Relaxed surfaces of Cs2TlBiSe3 (P-1)

Miller indices refer to the conventional cell with roughly a = 10.3 Å, b = 12.8 Å, c = 16.7 Å, alpha = 95.1°, beta = 92.1°, gamma = 89.7°. A slab's termination, or an adsorbate's site, needn't be the most stable one. Unless it was free, the lattice is the bulk crystal's, which may come from another functional.

A (1-12) slab (16 Bi, 32 Cs, 48 Se and 16 Tl atoms), relaxed in r2SCAN+rVV10 with the first 36 atoms held:
112
Lattice="16.4187 0 0 2.2155 22.8065 0 0 0 30.2433" pbc="T T F"
Se 1.57 8.067 12.715
Se 6.805 7.758 12.9
Se 5.133 11.264 12.872
Se 12.355 1.788 13.244
Tl 2.244 16.01 13.605
Bi 3.999 0.101 13.728
Tl 9.382 6.5 13.737
Cs 9.222 20.636 13.978
Cs 2.512 20.666 14.14
Se 1.686 1.278 14.337
Bi 12.404 10.36 14.301
Se 10.803 12.507 14.474
Cs 14.583 21.077 14.7
Se 7.336 4.301 14.935
Cs 13.774 14.612 14.888
Se 13.147 6.6 15.104
Cs 8.169 10.121 15.067
Cs 9.147 15.667 15.064
Se 16.545 17.465 15.14
Cs 4.126 8.398 15.179
Cs 5.105 13.943 15.176
Se 5.937 19.764 15.308
Cs 15.919 9.453 15.355
Cs 15.109 2.987 15.544
Se 2.471 11.558 15.769
Bi 17.288 13.705 15.942
Se 11.588 22.786 15.906
Cs 10.761 3.399 16.103
Cs 4.052 3.429 16.266
Bi 7.059 1.157 16.515
Tl 3.892 17.565 16.506
Tl 11.029 8.054 16.639
Se 17.337 22.277 16.999
Se 6.469 16.307 17.343
Se 8.14 12.8 17.372
Se 11.704 15.997 17.528
Cs 0.459 3.488 8.522
Se 11.992 17.314 9.221
Se 7.043 11.646 9.345
Cs 14.76 19.416 9.379
Se 13.889 2.131 9.503
Cs 9.347 14.862 9.485
Cs 2.776 21.049 9.655
Se 2.882 5.575 9.954
Cs 8.78 8.299 9.957
Bi 10.454 19.263 10.162
Cs 4.44 8.793 10.446
Tl 11.716 0.296 10.644
Tl 4.804 13.35 10.63
Bi 16.986 6.605 10.815
Se 8.939 4.876 11.234
Tl 2.128 1.613 11.357
Tl 11.6 12.115 11.55
Se 2.012 18.162 11.513
Se 16.395 21.575 11.585
Se 5.477 21.374 11.717
Cs 12.653 5.17 11.804
Bi 14.681 1.407 11.918
Bi 7.553 11.898 11.931
Se 9.156 17.687 11.859
Se 12.243 20.25 11.893
Se 7.105 14.536 12.14
Se 16.177 15.007 12.147
Se 16.351 4.371 12.157
Tl 12.16 17.178 12.229
Se 4.858 2.192 12.263
Cs 1.372 11.804 12.271
Se 10.996 9.194 12.359
Cs 5.58 17.814 12.376
Bi 6.556 5.085 12.487
Bi 15.991 17.591 12.528
Cs 8.65 1.578 12.601
Se 14.247 11.54 12.799
Tl 2.815 4.976 12.902
Tl 10.458 19.089 17.341
Se 15.445 12.525 17.444
Cs 4.624 22.487 17.643
Bi 13.701 6.474 17.715
Bi 6.717 18.979 17.757
Cs 7.694 6.251 17.867
Se 2.277 14.871 17.885
Tl 1.114 6.886 18.014
Cs 11.901 12.261 17.972
Se 8.416 21.872 17.98
Se 13.515 9.058 18.097
Se 6.169 9.529 18.104
Se 13.342 19.694 18.087
Bi 5.72 12.166 18.313
Bi 15.011 22.658 18.325
Se 1.031 3.815 18.35
Se 4.118 6.378 18.384
Cs 17.039 18.895 18.44
Se 7.796 2.691 18.526
Se 13.297 2.49 18.659
Se 11.261 5.903 18.731
Tl 1.673 11.95 18.694
Tl 11.146 22.452 18.886
Se 4.334 19.189 19.01
Bi 12.706 17.46 19.428
Tl 15.761 0.962 19.6
Tl 8.47 10.715 19.614
Cs 8.833 15.271 19.798
Bi 2.819 4.802 20.081
Cs 4.494 15.766 20.286
Se 10.391 18.49 20.29
Cs 10.498 3.015 20.588
Se 15.804 21.934 20.741
Cs 3.927 9.203 20.758
Cs 14.932 4.649 20.864
Se 6.23 12.418 20.898
Se 1.282 6.751 21.023
Cs 12.814 20.576 21.721

A (1-12) slab (24 Bi, 48 Cs, 72 Se and 24 Tl atoms), relaxed in r2SCAN+rVV10 with the first 44 atoms held:
168
Lattice="16.4187 0 0 2.2155 22.8065 0 0 0 36.0311" pbc="T T F"
Se 2.471 11.558 15.769
Bi 17.288 13.705 15.942
Se 11.588 22.786 15.906
Cs 10.761 3.399 16.103
Cs 4.052 3.429 16.266
Bi 7.059 1.157 16.515
Tl 3.892 17.565 16.506
Tl 11.029 8.054 16.639
Se 17.337 22.277 16.999
Tl 10.598 19.095 17.145
Se 6.469 16.307 17.343
Tl 1.268 6.642 17.36
Se 8.14 12.8 17.372
Se 15.476 12.481 17.512
Se 11.704 15.997 17.528
Cs 4.642 22.538 17.633
Bi 13.842 6.557 17.661
Bi 6.814 18.954 17.69
Cs 7.758 6.247 17.935
Se 2.272 14.907 17.855
Se 13.491 9.176 18.028
Se 6.098 9.501 18.003
Se 13.39 19.611 18.036
Se 8.415 21.873 17.995
Cs 11.831 12.431 18.096
Se 0.898 3.77 18.176
Bi 14.991 22.53 18.341
Bi 5.747 12.121 18.37
Cs 17.162 18.947 18.398
Se 7.885 2.68 18.503
Se 4.113 6.196 18.519
Se 13.12 2.37 18.688
Se 11.449 5.877 18.66
Tl 1.902 12.035 18.671
Tl 11.206 22.389 18.886
Se 4.467 19.207 19.032
Tl 8.56 10.623 19.393
Tl 15.697 1.113 19.525
Bi 12.529 17.52 19.516
Cs 15.537 15.249 19.766
Cs 8.827 15.279 19.928
Bi 2.301 4.973 20.089
Se 10.217 18.698 20.125
Se 0.699 7.12 20.262
Cs 0.698 3.563 8.609
Se 11.94 17.504 9.181
Cs 14.457 19.908 9.155
Se 7.086 11.658 9.383
Se 14.122 2.219 9.546
Cs 9.452 14.859 9.574
Cs 2.922 21.149 9.756
Cs 8.841 8.281 9.911
Se 3.02 5.732 9.997
Bi 10.256 19.305 10.168
Cs 4.507 8.945 10.357
Tl 11.817 0.605 10.616
Tl 4.83 13.388 10.622
Bi 0.703 6.717 10.921
Se 9.246 4.936 11.332
Se 2.279 18.069 11.322
Tl 2.217 1.673 11.481
Tl 11.685 12.131 11.542
Se 16.393 21.603 11.551
Se 12.03 20.568 11.73
Cs 12.896 5.253 11.766
Se 5.72 21.392 11.782
Se 16.128 15.119 11.902
Bi 14.833 1.392 11.967
Bi 7.512 11.872 11.987
Se 9.267 17.632 11.98
Bi 16.155 17.751 12.121
Cs 1.371 11.933 12.213
Se 7.121 14.52 12.162
Tl 12.317 17.509 12.174
Se 16.611 4.479 12.321
Se 11.06 9.204 12.297
Bi 6.762 5.079 12.408
Cs 5.685 17.81 12.432
Se 4.837 2.287 12.544
Cs 8.695 1.562 12.614
Se 1.722 8.352 12.681
Se 6.814 7.738 12.786
Tl 3.077 5.186 12.929
Se 5.059 11.292 12.898
Se 14.297 11.551 12.861
Se 12.505 1.931 13.226
Tl 2.16 15.893 13.398
Tl 9.536 6.628 13.79
Bi 4.003 0.079 13.892
Cs 9.184 20.584 14.044
Cs 2.502 20.544 14.121
Bi 12.405 10.342 14.293
Se 1.596 1.131 14.358
Se 10.848 12.524 14.449
Cs 14.442 21.009 14.61
Cs 13.819 14.78 14.714
Se 16.561 17.73 14.76
Se 7.411 4.33 14.881
Se 13.133 6.562 15.109
Cs 8.209 10.087 15.096
Cs 9.169 15.58 15.064
Cs 4.2 8.41 15.191
Cs 5.076 13.971 15.166
Cs 15.919 9.431 15.342
Se 5.904 19.793 15.334
Cs 15.127 3.008 15.577
Cs 4.461 15.669 20.454
Cs 3.67 9.246 20.69
Se 15.9 21.691 20.697
Cs 15.389 10.268 20.841
Cs 14.513 4.707 20.865
Cs 11.38 8.591 20.935
Se 6.456 12.116 20.922
Cs 10.419 3.097 20.967
Se 12.177 14.348 21.15
Se 3.028 0.947 21.272
Cs 5.77 3.898 21.317
Cs 7.362 20.475 21.421
Se 8.741 6.153 21.582
Bi 7.184 8.335 21.738
Se 17.993 17.547 21.673
Cs 2.884 20.94 21.91
Cs 12.62 20.901 21.988
Bi 15.585 18.598 22.139
Tl 10.053 12.049 22.241
Tl 1.01 2.785 22.633
Se 7.083 16.746 22.806
Se 14.53 7.385 23.134
Tl 16.511 13.492 23.102
Se 5.291 7.126 23.17
Se 12.775 10.94 23.245
Se 1.448 10.325 23.35
Cs 10.894 17.115 23.417
Se 14.752 16.391 23.487
Cs 13.904 0.867 23.599
Bi 12.826 13.599 23.623
Se 8.529 9.474 23.734
Se 2.978 14.198 23.71
Cs 1.799 6.745 23.818
Bi 3.434 0.927 23.91
Tl 7.272 1.169 23.857
Se 12.468 4.158 23.869
Bi 12.077 6.806 24.044
Se 10.322 1.045 24.051
Se 3.461 3.559 24.129
Bi 4.756 17.285 24.064
Se 16.084 20.092 24.25
Cs 6.693 13.425 24.265
Se 9.774 20.916 24.301
Tl 7.904 6.547 24.489
Se 5.412 19.881 24.48
Tl 17.372 17.005 24.551
Se 0.891 0.608 24.71
Se 10.343 13.742 24.699
Bi 2.467 11.96 25.11
Tl 14.759 5.29 25.409
Tl 7.772 18.072 25.416
Cs 15.081 9.733 25.674
Bi 11.548 22.179 25.863
Se 16.569 12.945 26.034
Cs 10.748 10.397 26.12
Cs 2.464 20.335 26.275
Cs 10.137 3.819 26.457
Se 5.467 16.458 26.485
Se 12.503 7.02 26.648
Se 7.649 1.174 26.85
Cs 7.347 21.576 26.876
Cs 2.472 15.114 27.422

A (-122) slab (24 Bi, 48 Cs, 72 Se and 24 Tl atoms), relaxed in r2SCAN+rVV10 with the first 100 atoms held:
168
Lattice="21.954 0 0 9.1439 22.2653 0 0 0 33.4994" pbc="T T F"
Cs 4.086 5.035 12.624
Se 14.106 13.535 12.717
Se 25.519 18.108 13.043
Bi 7.847 14.501 13.058
Se 7.506 5.928 13.153
Se 11.581 2.199 13.377
Se 9.487 12.443 13.373
Se 21.379 13.433 13.363
Cs 27.021 21.538 13.559
Se 24.521 8.139 13.691
Cs 25.295 14.254 13.7
Tl 14.73 16.236 13.798
Bi 15.997 9.151 13.871
Tl 6.706 11.47 13.9
Cs 7.985 2.402 13.955
Bi 13.967 3.327 14.013
Se 29.316 18.585 14.007
Se 15.958 21.129 14.094
Cs 20.234 16.652 14.225
Tl 10.104 17.401 14.232
Se 13.929 7.513 14.251
Se 10.835 20.415 14.369
Se 20.263 1.851 14.697
Tl 20.994 4.864 14.834
Cs 10.864 5.613 14.84
Se 17.169 14.753 14.815
Se 15.14 1.136 14.972
Se 1.782 3.68 15.059
Bi 17.13 18.938 15.052
Cs 23.113 19.863 15.111
Tl 24.391 10.796 15.166
Bi 15.101 13.114 15.194
Tl 16.368 6.03 15.267
Cs 5.803 8.012 15.366
Se 6.577 14.126 15.375
Cs 4.077 0.728 15.507
Se 9.719 8.832 15.702
Se 21.611 9.822 15.693
Se 19.517 20.066 15.688
Se 23.592 16.338 15.913
Se 5.579 4.157 16.023
Bi 23.251 7.764 16.007
Se 16.992 8.731 16.348
Cs 27.012 17.23 16.442
Se 13.507 14.76 16.499
Bi 22.097 2.243 16.626
Cs 13.011 10.286 16.575
Tl 22.502 13.632 16.558
Cs 18.914 12.048 16.673
Cs 29.931 20.964 16.725
Cs 11.773 1.13 16.826
Cs 9.898 14.479 16.774
Cs 17.675 2.892 16.924
Bi 8.589 10.935 16.873
Tl 17.328 21.812 16.942
Se 26.323 20.684 17
Cs 12.818 18.214 17.057
Se 13.694 4.448 17.151
Bi 7.435 5.414 17.492
Se 25.108 9.021 17.476
Se 16.238 19.106 17.586
Se 9.075 3.356 17.806
Se 20.967 4.346 17.797
Se 20.313 15.377 17.811
Cs 26.609 12.451 17.993
Cs 2.929 5.167 18.133
Se 11.299 21.317 18.124
Tl 14.318 7.149 18.232
Bi 15.585 0.064 18.305
Tl 6.295 2.382 18.334
Se 6.95 9.498 18.44
Cs 16.717 15.581 18.388
Bi 22.7 16.506 18.447
Se 15.546 12.042 18.527
Cs 19.822 7.565 18.659
Tl 9.692 8.314 18.666
Se 22.661 20.691 18.684
Se 10.423 11.328 18.803
Se 7.041 15.029 19.13
Se 16.757 5.666 19.249
Tl 7.772 18.042 19.267
Cs 19.596 18.792 19.274
Se 23.872 14.315 19.406
Bi 16.719 9.851 19.486
Cs 22.701 10.776 19.545
Se 10.514 16.858 19.493
Tl 2.026 1.709 19.6
Bi 14.689 4.027 19.628
Tl 25.1 19.208 19.701
Se 6.165 5.039 19.809
Cs 14.535 21.19 19.8
Cs 12.809 13.906 19.94
Se 21.199 0.735 20.127
Se 19.105 10.979 20.122
Se 18.451 22.011 20.136
Se 23.18 7.251 20.347
Bi 10.029 20.942 20.441
Se 14.311 17.335 20.457
Se 25.724 21.909 20.782
Cs 4.646 8.143 20.876
Se 5.215 0.733 8.282
Cs 26.093 14.135 8.459
Se 24.761 17.254 9.28
Tl 5.781 3.252 9.55
Se 7.039 7.864 9.752
Cs 11.519 3.416 10.093
Tl 21.494 13.837 10.229
Se 8.417 1.865 10.429
Se 20.567 10.897 10.408
Bi 6.406 0.122 10.51
Bi 8.369 5.789 10.63
Se 24.167 12.596 10.688
Tl 24.563 19.922 10.652
Cs 28.141 17.221 10.848
Cs 14.433 6.476 10.871
Cs 4.542 9.902 11.112
Se 10.794 6.917 11.222
Se 10.058 17.957 11.289
Se 14.939 3.066 11.511
Se 6.038 13.346 11.473
Bi 23.588 16.864 11.631
Se 21.892 18.905 11.62
Cs 13.282 19.689 11.897
Cs 17.862 12.654 11.96
Se 4.74 1.529 12.116
Tl 13.877 0.436 12.243
Bi 22.425 11.28 12.247
Cs 19.262 21.326 12.217
Tl 8.473 8.693 12.301
Cs 1.169 1.435 12.363
Cs 11.959 10.246 12.427
Se 17.398 7.469 12.476
Cs 20.789 7.959 12.495
Bi 8.983 20.025 12.485
Cs 9.897 5.219 21.004
Se 13.288 5.709 21.024
Bi 8.893 15.419 21.014
Cs 18.727 2.933 21.073
Cs 7.563 11.743 21.136
Tl 22.213 4.485 21.198
Bi 8.261 1.899 21.253
Tl 16.81 12.742 21.257
Cs 20.568 14.117 21.282
Se 25.946 11.649 21.383
Cs 12.824 0.524 21.54
Cs 26.548 15.754 21.603
Se 17.938 16.539 21.879
Bi 16.242 18.579 21.868
Se 15.747 10.112 21.988
Se 11.838 22.098 22.027
Se 7.818 17.486 22.211
Se 19.892 6.262 22.277
Cs 4.19 3.276 22.387
Cs 16.253 6.702 22.628
Cs 11.689 18.223 22.652
Se 6.519 0.583 22.811
Tl 15.267 15.521 22.848
Bi 22.317 7.389 22.869
Bi 24.28 13.056 22.989
Se 10.119 2.281 23.091
Se 22.269 11.313 23.07
Tl 18.336 21.607 23.271
Cs 19.167 9.762 23.406
Se 23.647 5.314 23.747
Tl 24.906 9.926 23.949
Se 15.068 18.19 24.22
Cs 13.737 21.309 25.04
Se 25.471 12.445 25.217

A (112) slab (16 Bi, 32 Cs, 48 Se and 16 Tl atoms), relaxed in r2SCAN+rVV10 with the first 36 atoms held:
112
Lattice="16.2612 0 0 -4.459 24.1366 0 0 0 27.517" pbc="T T F"
Cs -0.62 12.493 11.591
Se 13.391 9.025 11.666
Se 12.016 13.582 12.209
Se 2.743 14.179 12.168
Bi 9.323 23.399 12.338
Tl 12.743 17.136 12.423
Tl 4.821 19.364 12.443
Tl 7.693 5.636 12.74
Se -1.451 19.703 12.743
Bi 4.077 11.906 12.822
Cs 5.986 15.637 12.828
Cs 8.395 9.967 12.882
Se 15.175 1.263 13.424
Cs 1.404 17.294 13.515
Cs -2.894 22.936 13.542
Cs 12.191 3.355 13.562
Cs 0.635 4.474 13.712
Se 10.264 6.875 13.694
Se 7.92 19.408 13.823
Cs 1.287 21.809 13.805
Cs 4.816 3.347 13.975
Cs 0.518 8.989 14.002
Cs 5.992 22.928 13.955
Se 7.468 0.883 14.093
Cs 9.788 16.315 14.635
Cs 12.197 10.646 14.689
Bi -2.155 14.376 14.695
Se 3.373 6.579 14.774
Tl 10.49 20.647 14.777
Tl 13.362 6.918 15.074
Tl 5.44 9.147 15.094
Bi 8.86 2.884 15.179
Se -0.821 12.103 15.349
Se 6.167 12.7 15.307
Cs 2.542 13.79 15.926
Se 4.792 17.258 15.851
Se 2.244 1.364 8.248
Cs 0.617 4.642 8.285
Se 13.993 6.984 8.373
Cs 6.776 10.177 8.524
Cs 7.059 14.971 8.516
Cs 11.325 9.431 8.832
Se 9.496 12.444 9.079
Bi 4.129 19.981 9.138
Tl 4.883 2.333 9.274
Cs -1.992 22.077 9.34
Cs 2.111 16.4 9.422
Tl 11.922 15.198 9.526
Tl 3.457 12.751 9.597
Bi -0.918 8.753 9.814
Se 12.402 18.402 9.831
Se 5.42 17.742 9.892
Se 8.177 7.61 10.269
Se 11.021 23.079 10.321
Tl 14.648 1.844 10.356
Bi -1.216 18.534 10.375
Cs 8.928 19.726 10.382
Cs 8.289 0.661 10.589
Se 5.6 21.592 10.606
Se 1.982 19.757 10.701
Bi 1.995 1.616 10.875
Se 3.059 4.097 10.925
Se 0.566 6.935 11.035
Se 9.246 16.033 11.005
Se 11.983 0.767 11.117
Bi 10.456 6.372 11.064
Se 2.568 10.437 11.087
Se 6.074 12.344 11.084
Se -1.03 15.973 11.147
Se 9.48 3.935 11.222
Tl 13.948 6.042 11.226
Cs 4.282 7.304 11.445
Bi 9.43 13.439 11.545
Se 4.24 0.298 11.563
Se 2.141 1.848 15.953
Bi 8.753 12.844 15.972
Cs -2.36 18.979 16.072
Tl 4.235 20.241 16.291
Se 8.703 22.348 16.295
Se 10.659 1.379 16.4
Se 2.952 10.309 16.37
Se 12.109 13.939 16.433
Se -0.647 15.845 16.43
Se 8.937 10.25 16.512
Se 1.356 19.348 16.482
Bi 7.727 19.91 16.453
Bi 4.386 0.53 16.642
Se -1.138 22.186 16.592
Se -0.06 6.526 16.816
Cs 14.353 1.485 16.928
Se 12.583 4.691 16.911
Cs 9.256 6.557 17.135
Bi 3.138 7.748 17.142
Tl 7.994 0.302 17.161
Se 7.162 3.204 17.196
Se 10.006 18.672 17.248
Se 12.763 8.541 17.625
Se 5.781 7.88 17.686
Bi 2.84 17.529 17.703
Tl -1.535 13.532 17.92
Tl 6.261 11.085 17.991
Cs -0.189 9.882 18.095
Cs 3.914 4.206 18.177
Tl -2.961 23.949 18.243
Bi 14.054 6.302 18.379
Se 8.687 13.839 18.438
Cs 6.858 16.852 18.685
Cs 11.125 11.312 19.001
Cs 11.408 16.105 18.993
Se 4.19 19.299 19.144
Cs 1.305 21.641 19.232
Se 4.137 0.782 19.269

A (11-2) slab (16 Bi, 32 Cs, 48 Se and 16 Tl atoms), relaxed in r2SCAN+rVV10 with the first 36 atoms held:
112
Lattice="16.2612 0 0 3.1905 22.1133 0 0 0 29.8841" pbc="T T F"
Se 4.448 20.013 12.495
Se 6.739 8.374 12.745
Tl 4.605 3.269 12.827
Se 16.074 12.595 13.042
Bi 4.712 10.061 13.117
Tl 14.546 4.44 13.349
Bi 13.782 20.607 13.668
Cs 12.081 16.251 13.796
Tl 7.159 15.152 13.901
Se 15.469 18.582 13.945
Cs 7.26 0.086 14.217
Cs 17.826 21.787 14.189
Cs 12.832 11.865 14.466
Cs 7.487 5.354 14.557
Se 3.124 8.437 14.562
Cs 4.204 17.322 14.828
Se 9.877 2.464 14.908
Se 9.632 13.708 14.89
Se 16.428 2.772 14.976
Se 3.601 13.641 14.994
Cs 9.029 10.027 15.056
Se 10.109 18.912 15.323
Cs 5.746 21.995 15.327
Cs 16.663 15.484 15.418
Cs 2.783 5.15 15.667
Cs 11.669 5.562 15.695
Se 14.026 8.767 15.939
Tl 6.074 12.197 15.983
Cs 17.414 11.098 16.088
Bi 15.713 6.742 16.216
Tl 11.758 0.796 16.535
Se 13.42 14.754 16.842
Bi 8.522 17.288 16.768
Tl 5.438 1.967 17.057
Se 6.494 18.975 17.139
Se 8.786 7.335 17.389
Cs 17.113 16.78 8.274
Cs 11.536 11.503 8.738
Cs 13.581 0.246 8.82
Se 19.016 19.67 8.882
Se 9.584 8.487 9.013
Se 16.277 13.684 9.23
Cs 6.605 10.44 9.649
Cs 1.773 0.287 9.79
Se 4.069 3.422 9.93
Cs 7.083 5.92 10.097
Tl 12.165 6.854 10.075
Bi 5.836 1.47 10.251
Tl 4.92 17.903 10.291
Se 3.385 9.556 10.823
Bi 14.805 12.076 10.757
Tl 14.699 18.796 10.962
Se 12.75 13.716 11.163
Se 15.08 2.153 11.278
Cs 2.99 13.197 11.443
Se 9.196 15.565 11.359
Se 12.609 9.407 11.471
Se 2.466 16.684 11.53
Bi 18.303 19.308 11.469
Bi 9.927 8.895 11.616
Tl 15.425 15.316 11.619
Cs 11.146 3.028 11.742
Se 15.22 21.742 11.724
Se 7.483 2.82 11.828
Se 12.063 19.479 11.98
Tl 3.795 6.839 12.089
Se 4.394 0.271 12.166
Cs 8.408 18.825 12.221
Se 0.821 5.528 12.315
Bi 9.436 13.147 12.25
Se 10.162 6.354 12.359
Se 6.76 12.601 12.433
Bi 1.103 2.908 12.45
Cs 16.264 8.897 12.583
Cs 13.231 18.452 17.301
Bi 8.94 2.328 17.434
Se 6.473 14.748 17.452
Se 3.072 20.995 17.525
Bi 3.797 14.202 17.634
Se 12.412 21.82 17.569
Se 5.649 4.965 17.718
Cs 4.826 8.524 17.663
Tl 9.438 20.51 17.795
Se 1.17 7.87 17.904
Cs 15.159 2.207 18.142
Se 2.56 2.415 18.056
Se 14.275 5.607 18.16
Tl 14.07 12.033 18.265
Bi 3.307 18.454 18.268
Bi 11.192 8.041 18.415
Se 10.768 10.665 18.354
Cs 10.244 14.151 18.441
Se 16.886 17.942 18.413
Se 4.038 11.784 18.525
Se 11.224 3.083 18.606
Se 16.745 13.633 18.721
Tl 14.796 8.553 18.922
Bi 14.69 15.273 19.127
Se 9.849 17.793 19.061
Bi 4.207 3.766 19.633
Tl 8.313 9.445 19.593
Tl 17.33 20.494 19.809
Cs 6.15 21.429 19.787
Se 5.974 1.813 19.954
Cs 8.27 4.948 20.094
Cs 6.628 16.909 20.235
Se 13.217 13.665 20.654
Se 3.65 18.862 20.871
Se 10.479 7.679 21.003
Cs 12.723 4.989 21.065
Cs 17.959 15.846 21.146
Cs 12.382 10.569 21.611

A (010) slab (8 Bi, 16 Cs, 24 Se and 8 Tl atoms), relaxed in r2SCAN+rVV10 with the first 30 atoms held:
56
Lattice="10.1194 0 0 0.7661 16.7529 0 0 0 31.9246" pbc="T T F"
Se 9.696 7.153 12.832
Se 3.325 14.122 12.869
Se 7.909 1.264 13.168
Cs 0.532 10.83 13.422
Bi 7.356 8.242 13.491
Se 9.191 14.154 13.521
Cs 5.792 11.835 13.919
Bi 7.272 15.913 14.019
Cs 2.863 7.165 14.597
Se 6.36 6.179 14.905
Tl 10.41 16.402 15.075
Se 3.434 3.657 15.315
Cs 3.308 0.144 15.674
Se 8.188 9.534 15.73
Tl 9.117 6.62 15.968
Tl 2.15 13.351 15.956
Se 3.079 10.437 16.195
Cs 7.193 3.074 16.25
Se 7.833 16.314 16.609
Tl 0.857 3.568 16.849
Se 4.907 13.792 17.02
Cs 8.404 12.806 17.328
Bi 3.995 4.058 17.906
Cs 5.475 8.136 18.005
Se 2.076 5.817 18.404
Bi 3.911 11.729 18.434
Cs 0.616 9.141 18.503
Se 2.592 1.954 18.757
Se 7.942 5.849 19.055
Se 1.571 12.818 19.092
Se 3.567 8.765 8.337
Se 2.22 15.676 9.433
Cs 3.38 12.142 9.577
Cs 8.865 15.869 10.149
Tl 5.374 7.748 10.366
Bi 2.041 8.27 10.443
Tl 4.967 15.567 10.696
Se 3.003 5.889 11.062
Bi 2.015 16.247 12.022
Se 3.656 9.669 12.139
Se 3.355 1.158 12.192
Cs 5.584 3.955 12.181
Cs 0.711 3.727 12.603
Cs 10.556 16.244 19.321
Se 7.146 2.06 19.733
Cs 5.683 16.016 19.744
Se 7.611 10.302 19.786
Bi 9.252 3.723 19.902
Se 8.264 14.082 20.863
Tl 6.3 4.404 21.228
Bi 9.226 11.701 21.482
Tl 5.893 12.222 21.558
Cs 2.402 4.102 21.776
Cs 7.887 7.829 22.348
Se 9.047 4.295 22.492
Se 7.7 11.205 23.587

A (101) slab (16 Bi, 32 Cs, 48 Se and 16 Tl atoms), relaxed in r2SCAN+rVV10 with the first 66 atoms held:
112
Lattice="12.8296 0 0 -1.5085 19.9218 0 0 0 34.9762" pbc="T T F"
Cs 4.628 13.9 12.408
Tl 10.385 9.134 12.66
Tl 4.593 17.931 12.737
Se 1.594 16.413 13.186
Cs 11.221 18.273 13.174
Cs 11.722 5.005 13.323
Se 8.52 6.865 13.31
Cs 8.273 2.552 13.838
Se 2.445 4.35 13.838
Tl 5.52 5.347 13.76
Tl -0.272 14.144 13.837
Cs 5.486 9.378 14.089
Cs 8.586 14.074 14.313
Se 8.829 10.502 14.822
Se 5.717 16.139 14.846
Se 11.915 8.07 15.142
Se 4.597 19.873 15.111
Bi 0.194 2 15.204
Bi 6.944 18.51 15.188
Bi 9.266 7.974 15.609
Se 2.27 10.266 15.56
Bi 2.928 12.852 15.561
Se 1.796 -0.002 15.937
Se 5.548 12.406 15.91
Se 10.801 0.773 16.129
Cs 2.241 6.74 16.522
Cs 2.473 17.055 16.538
Cs 11.866 11.517 16.605
Cs 4.237 2.68 16.651
Tl 10.229 17.226 16.67
Se 7.91 4.522 16.868
Tl 6.161 6.946 17.013
Se 0.587 3.611 17.253
Se 9.626 14.145 17.723
Tl 4.053 10.81 17.963
Se 2.303 13.234 18.108
Tl -0.015 0.53 18.307
Cs 5.977 15.076 18.325
Cs 7.741 0.701 18.439
Cs 11.178 6.24 18.371
Cs 7.972 11.016 18.454
Se -0.587 16.983 18.847
Se 8.418 17.758 19.04
Se 4.666 5.35 19.067
Bi 7.286 4.905 19.415
Se 7.944 7.491 19.416
Bi 0.947 9.783 19.367
Se 11.128 9.686 19.834
Bi 10.019 15.757 19.773
Bi 1.761 19.168 19.788
Se 4.108 17.805 19.865
Se 4.496 1.618 20.13
Se 1.385 7.254 20.154
Cs 1.628 3.683 20.663
Cs 4.728 8.378 20.887
Tl 10.486 3.612 21.139
Se 7.768 13.406 21.139
Cs 1.941 15.205 21.138
Tl 4.694 12.409 21.216
Se 1.694 10.891 21.666
Cs 11.321 12.751 21.653
Se 8.62 1.344 21.79
Cs 10.314 19.405 21.802
Tl 4.112 19.747 22.239
Tl -0.172 8.622 22.316
Cs 5.586 3.856 22.568
Tl 11.916 2.699 8.353
Tl 6.171 11.975 8.353
Se 8.226 9.784 8.847
Se 9.398 19.833 9.177
Cs 10.935 12.06 9.684
Cs 7.508 0.917 9.801
Cs 8.213 16.621 9.933
Cs 7.399 6.279 9.983
Se 9.819 3.483 10.605
Se 4.751 10.759 10.723
Se 0.841 2.271 10.752
Se 7.788 13.263 10.777
Bi 0.796 15.335 10.881
Bi 7.363 10.642 11.192
Bi 3.199 4.615 11.305
Bi 11.243 1.348 11.38
Se 11.03 15.209 11.433
Se 5.576 3.329 11.478
Se 4.303 7.033 11.641
Se 1.227 12.818 11.607
Cs 1.68 9.346 12.131
Se 7.605 18.884 12.624
Cs 3.398 0.795 12.793
Cs 6.816 16.961 22.183
Se 1.1 18.794 22.352
Cs 8.533 8.411 22.845
Se 5.911 10.724 23.335
Se 8.987 4.938 23.369
Se 12.013 2.548 23.543
Se 4.638 14.428 23.498
Bi -1.029 16.408 23.597
Bi 7.014 13.141 23.671
Bi 2.851 7.115 23.784
Bi 9.417 2.422 24.095
Se 2.426 4.493 24.2
Se 9.372 15.486 24.224
Se 5.463 6.998 24.253
Se 0.395 14.274 24.371
Cs 2.001 1.135 25.043
Cs 2.815 11.478 24.993
Cs 2.705 16.839 25.175
Cs 12.108 5.697 25.292
Se -0.693 17.845 25.799
Se 1.988 7.972 26.129
Tl 4.042 5.781 26.624
Tl 11.128 15.057 26.623
